Relaxed structures: I41/a SrWO4(001) on I-4 Cu2ZnSnS4(001)

2 cells of SrWO4(001) on 2 of Cu2ZnSnS4(001), with [1-10] along [110]; the film is strained by −0.2% and −0.2% in the plane and −0.4% along its normal. The learned potential PET-MAD placed the film on the substrate, for up to three pairs of terminations. DFT then relaxed up to 6 Å on each side of the interface, with the rest of the substrate held and the rest of the film rigid, and the same atoms of each slab alone.

The interface (20 Cu, 56 O, 40 S, 10 Sn, 14 Sr, 14 W and 10 Zn atoms), relaxed in r2SCAN+rVV10:
164
Lattice="5.3958 5.3958 0 -5.3958 5.3958 0 0 0 60.48" pbc="T T F"
Cu 2.668 2.717 6.853
Zn 0.033 10.752 7.025
S -1.291 3.991 7.413
S 1.276 6.786 7.408
S 1.306 1.464 7.808
S -1.312 9.31 7.804
Cu -0.228 2.874 9.025
Sn -2.445 5.202 9
Sn 2.458 5.595 8.991
Cu 0.237 7.917 9.022
S -1.304 1.371 10.396
S 1.247 4.002 10.394
S -1.238 6.794 10.4
S 1.303 9.428 10.393
Zn -2.701 2.701 11.703
Zn 2.698 2.699 11.674
Cu 0.001 5.392 11.717
Cu 5.391 5.397 11.686
S -1.393 4.125 12.993
S 4.003 4.125 12.993
S -4.003 6.666 12.993
S 1.393 6.666 12.993
Sn 0 2.698 14.386
Cu -2.698 5.396 14.386
Cu 2.698 5.396 14.386
Sn 0 8.094 14.386
S -3.968 4.091 15.778
S 1.427 4.091 15.778
S -1.427 6.701 15.778
S 3.968 6.701 15.778
Zn 0 0 17.078
Cu -2.698 2.698 17.078
Cu 2.698 2.698 17.078
Zn 0 5.396 17.078
S 1.305 1.427 18.378
S -1.305 3.968 18.378
S 1.305 6.823 18.378
S -1.305 9.364 18.378
Cu 0 2.698 19.77
Sn -2.698 5.396 19.77
Sn 2.698 5.396 19.77
Cu 0 8.094 19.77
S -1.27 1.393 21.162
S 1.27 4.003 21.162
S -1.27 6.789 21.162
S 1.27 9.399 21.162
Cu 0 0 22.462
Zn -2.698 2.698 22.462
Zn 2.698 2.698 22.462
Cu 0 5.396 22.462
S -1.393 4.125 23.762
S 4.003 4.125 23.762
S -4.003 6.666 23.762
S 1.393 6.666 23.762
Sn 0 2.698 25.155
Cu -2.698 5.396 25.155
Cu 2.698 5.396 25.155
Sn 0 8.094 25.155
S -3.968 4.091 26.547
S 1.427 4.091 26.547
S -1.427 6.701 26.547
S 3.968 6.701 26.547
Cu 2.697 2.697 27.833
Zn 5.395 5.395 27.843
Zn -0.001 5.395 27.86
Cu 2.697 8.093 27.855
S 1.242 1.499 29.127
S -1.244 9.291 29.127
S -1.317 3.966 29.175
S 1.315 6.824 29.175
Sn 2.732 5.314 30.478
Sn -2.736 5.474 30.479
Cu 0.003 2.768 30.645
Cu -0.008 8.019 30.646
S -4.183 4.186 31.929
S 4.177 6.603 31.929
S 1.505 3.909 32.018
S -1.512 6.881 32.019
Cu -0.002 5.396 32.1
Zn 2.693 8.091 32.662
O 0.958 1.897 34.117
O -1.428 3.536 34.063
O 1.418 7.251 34.062
O -0.967 8.89 34.118
Sr 2.742 5.203 34.84
Sr -2.757 5.58 34.84
W -0.189 2.748 35.117
W 0.177 8.036 35.117
O 0.791 4.011 35.943
O -0.806 6.771 35.939
O -0.961 1.408 36.043
O 0.948 9.373 36.048
O -1.835 3.931 36.86
O 3.493 3.938 36.925
O -3.509 6.845 36.925
O 1.82 6.851 36.859
W 2.689 8.09 37.831
W 2.689 2.694 37.922
Sr -0.009 5.391 37.908
Sr 5.387 5.391 37.917
O -1.484 1.895 38.858
O 1.423 3.49 38.899
O -1.44 7.293 38.898
O 1.467 8.888 38.86
O -1.473 4.567 39.853
O 3.922 4.567 39.853
O -3.939 6.215 39.853
O 1.456 6.215 39.853
Sr -0.01 2.693 40.851
W -2.707 5.391 40.851
W 2.688 5.391 40.851
Sr -0.01 8.089 40.851
O -3.535 4.161 41.85
O 1.861 4.161 41.85
O -1.886 6.627 41.846
O 3.51 6.627 41.846
O 0.811 1.232 42.804
O -0.838 4.162 42.802
O 0.811 6.627 42.804
O -0.838 9.558 42.802
Sr 2.688 2.694 43.8
W -0.01 5.392 43.801
W 5.386 5.392 43.801
Sr 2.688 8.09 43.8
O -4.171 4.568 44.798
O 1.224 4.568 44.798
O -1.241 6.216 44.8
O 4.155 6.216 44.8
O 1.224 1.869 45.751
O -1.241 3.517 45.75
O 1.225 7.265 45.751
O -1.241 8.913 45.75
W -0.01 2.693 46.748
Sr -2.708 5.391 46.749
Sr 2.688 5.391 46.749
W -0.009 8.089 46.748
O -0.837 1.463 47.748
O 0.812 3.929 47.744
O -0.837 6.859 47.748
O 0.812 9.325 47.744
O -1.92 3.957 48.731
O 3.476 3.957 48.731
O -3.501 6.829 48.731
O 1.895 6.829 48.731
W 2.687 2.694 49.715
Sr -0.011 5.392 49.721
Sr 5.385 5.392 49.721
W 2.687 8.09 49.715
O -1.45 1.885 50.69
O 1.427 3.502 50.69
O -1.45 7.281 50.69
O 1.427 8.898 50.69
O -1.413 4.528 51.685
O 3.982 4.527 51.685
O -4.008 6.253 51.692
O 1.388 6.253 51.692
W -2.71 5.388 52.607
W 2.686 5.388 52.607
Sr -0.013 2.693 52.65
Sr -0.013 8.089 52.65
O -3.553 4.202 53.605
O 1.843 4.202 53.605
O -1.86 6.566 53.607
O 3.536 6.566 53.607

The strained slab of I41/a SrWO4(001) alone (56 O, 14 Sr and 14 W atoms), relaxed in r2SCAN+rVV10:
84
Lattice="5.3958 5.3958 0 -5.3958 5.3958 0 0 0 33.6" pbc="T T F"
O 1.154 1.851 7.008
O -1.189 3.53 7.008
O 1.154 7.246 7.008
O -1.189 8.926 7.008
W -0.016 2.692 8.023
Sr -2.713 5.39 7.957
Sr 2.683 5.39 7.957
W -0.016 8.087 8.023
O -0.888 1.398 8.942
O 0.857 3.987 8.938
O -0.888 6.794 8.942
O 0.857 9.383 8.938
O -1.895 3.949 9.904
O 3.501 3.949 9.904
O -3.531 6.831 9.902
O 1.865 6.831 9.902
W 2.684 2.69 10.881
Sr -0.014 5.388 10.895
Sr 5.382 5.388 10.895
W 2.684 8.086 10.881
O -1.456 1.898 11.872
O 1.429 3.481 11.874
O -1.456 7.294 11.872
O 1.429 8.877 11.874
O -1.478 4.562 12.853
O 3.918 4.562 12.853
O -3.944 6.21 12.853
O 1.452 6.21 12.853
Sr -0.015 2.688 13.851
W -2.712 5.386 13.851
W 2.684 5.386 13.851
Sr -0.015 8.084 13.851
O -3.54 4.156 14.85
O 1.856 4.156 14.85
O -1.89 6.622 14.846
O 3.505 6.622 14.846
O 0.806 1.227 15.804
O -0.842 4.157 15.802
O 0.806 6.622 15.804
O -0.842 9.553 15.802
Sr 2.683 2.689 16.8
W -0.015 5.387 16.801
W 5.381 5.387 16.801
Sr 2.683 8.085 16.8
O -4.176 4.563 17.798
O 1.22 4.563 17.798
O -1.246 6.211 17.8
O 4.15 6.211 17.8
O 1.22 1.865 18.751
O -1.246 3.512 18.75
O 1.22 7.26 18.751
O -1.246 8.908 18.75
W -0.014 2.688 19.749
Sr -2.713 5.386 19.749
Sr 2.683 5.386 19.749
W -0.014 8.084 19.749
O -0.842 1.458 20.748
O 0.807 3.924 20.744
O -0.842 6.854 20.748
O 0.808 9.32 20.744
O -1.925 3.952 21.732
O 3.471 3.952 21.732
O -3.505 6.824 21.731
O 1.89 6.824 21.731
W 2.682 2.689 22.715
Sr -0.015 5.387 22.721
Sr 5.38 5.387 22.721
W 2.682 8.085 22.715
O -1.454 1.88 23.69
O 1.422 3.497 23.69
O -1.454 7.276 23.69
O 1.422 8.893 23.69
O -1.418 4.523 24.685
O 3.978 4.522 24.685
O -4.013 6.248 24.692
O 1.383 6.248 24.692
W -2.715 5.383 25.607
W 2.681 5.383 25.607
Sr -0.017 2.688 25.65
Sr -0.017 8.084 25.65
O -3.558 4.197 26.605
O 1.838 4.197 26.605
O -1.865 6.562 26.607
O 3.531 6.561 26.607

The interface (20 Cu, 56 O, 40 S, 10 Sn, 14 Sr, 14 W and 10 Zn atoms), relaxed in r2SCAN+rVV10:
164
Lattice="5.3958 5.3958 0 -5.3958 5.3958 0 0 0 60.48" pbc="T T F"
Sn -2.011 4.812 6.528
Cu -0.123 2.827 7.447
S 1.45 4.235 7.646
S 3.944 6.588 7.647
S -4.053 4.078 7.748
S -1.204 6.821 7.729
Zn 2.673 2.724 8.818
Cu 0.039 0.102 8.918
Zn 2.616 7.963 8.903
Cu -0.026 5.345 8.98
S -1.45 4.073 10.334
S 4.023 4.155 10.263
S -3.949 6.685 10.318
S 1.371 6.588 10.353
Sn -0.009 8.102 11.644
Sn 0.007 2.693 11.66
Cu -2.689 5.389 11.702
Cu 2.738 5.356 11.696
S -3.968 4.091 13.094
S 1.427 4.091 13.094
S -1.427 6.701 13.094
S 3.968 6.701 13.094
Zn 0 0 14.394
Cu -2.698 2.698 14.394
Cu 2.698 2.698 14.394
Zn 0 5.396 14.394
S 1.305 1.427 15.694
S -1.305 3.968 15.694
S 1.305 6.823 15.694
S -1.305 9.364 15.694
Cu 0 2.698 17.086
Sn -2.698 5.396 17.086
Sn 2.698 5.396 17.086
Cu 0 8.094 17.086
S -1.27 1.393 18.478
S 1.27 4.003 18.478
S -1.27 6.789 18.478
S 1.27 9.399 18.478
Cu 0 0 19.778
Zn -2.698 2.698 19.778
Zn 2.698 2.698 19.778
Cu 0 5.396 19.778
S -1.393 4.125 21.078
S 4.003 4.125 21.078
S -4.003 6.666 21.078
S 1.393 6.666 21.078
Sn 0 2.698 22.471
Cu -2.698 5.396 22.471
Cu 2.698 5.396 22.471
Sn 0 8.094 22.471
S -3.968 4.091 23.863
S 1.427 4.091 23.863
S -1.427 6.701 23.863
S 3.968 6.701 23.863
Zn 0 0 25.163
Cu -2.698 2.698 25.163
Cu 2.698 2.698 25.163
Zn 0 5.396 25.163
S 1.305 1.427 26.463
S -1.305 3.968 26.463
S 1.305 6.823 26.463
S -1.305 9.364 26.463
Sn -2.696 5.403 27.821
Cu 0.015 8.112 27.787
Sn 2.712 5.39 27.881
Cu 0.003 2.69 27.955
S -1.247 6.796 29.121
S 1.179 9.495 29.149
S -1.309 1.351 29.386
S 1.356 4.008 29.37
Cu 0.172 5.611 30.5
Zn 2.485 8.124 30.46
Zn -2.486 8.082 30.595
Cu 0 10.699 30.748
S -1.422 4.226 31.494
S -3.941 6.781 31.948
S 0.813 7.265 31.897
S -0.708 8.819 31.949
Cu -3.03 4.932 32.841
Sn -0.571 2.443 32.916
O 0.77 4.014 34.249
O 1.219 9.518 34.313
O 3.956 5.386 34.373
O -1.534 5.716 34.418
Sr -2.871 7.68 35.144
Sr 2.459 7.444 35.235
W -0.104 10.172 35.333
W -0.322 4.873 35.382
O 0.608 0.808 36.18
O -0.896 8.831 36.245
O -1.116 3.568 36.326
O 0.647 6.097 36.268
O 1.728 3.577 37.191
O -2.076 6.1 37.197
O 3.315 6.069 37.232
O 1.681 9.002 37.188
Sr -0.174 2.121 38.196
W -2.867 4.831 38.18
W 2.512 4.817 38.215
Sr -0.178 7.519 38.227
O -1.62 4.029 39.178
O 3.78 4.022 39.192
O -4.129 5.618 39.17
O 1.245 5.606 39.196
O 1.287 2.945 40.157
O -1.643 6.694 40.157
O 3.753 6.694 40.157
O 1.287 8.341 40.157
Sr -0.18 4.82 41.155
W -2.877 7.517 41.155
W 2.519 7.517 41.155
Sr -0.18 10.215 41.155
O -2.055 3.357 42.15
O 3.34 3.357 42.15
O -3.705 6.287 42.154
O 1.691 6.287 42.154
O 0.641 3.358 43.108
O -1.007 6.288 43.106
O 4.389 6.288 43.106
O 0.641 8.753 43.108
W -0.18 2.122 44.105
Sr -2.878 4.82 44.105
Sr 2.518 4.82 44.105
W -0.18 7.518 44.105
O 1.055 1.298 45.102
O -1.411 2.946 45.104
O 1.055 6.694 45.102
O -1.411 8.342 45.104
O 1.055 3.996 46.055
O -1.411 5.643 46.054
O 3.985 5.643 46.054
O 1.055 9.391 46.055
W -0.179 4.819 47.053
Sr -2.878 7.517 47.053
Sr 2.518 7.517 47.053
W -0.179 10.215 47.053
O 0.642 0.659 48.048
O 0.642 6.055 48.048
O -1.007 3.589 48.052
O -1.007 8.985 48.052
O 1.725 3.559 49.035
O -2.09 6.084 49.036
O 3.306 6.083 49.036
O 1.725 8.954 49.035
Sr -0.18 2.123 50.025
W -2.879 4.82 50.019
W 2.517 4.82 50.019
Sr -0.18 7.518 50.025
O -1.619 4.011 50.994
O 3.777 4.011 50.994
O -4.138 5.628 50.994
O 1.257 5.628 50.994
O 1.218 2.984 51.996
O -1.583 6.654 51.989
O 3.813 6.654 51.989
O 1.218 8.379 51.996
W -2.88 7.514 52.911
W 2.516 7.514 52.911
Sr -0.182 4.819 52.954
Sr -0.182 10.215 52.954
O -2.03 3.297 53.911
O -3.723 6.328 53.909
O 1.673 6.328 53.909
O -2.03 8.693 53.911
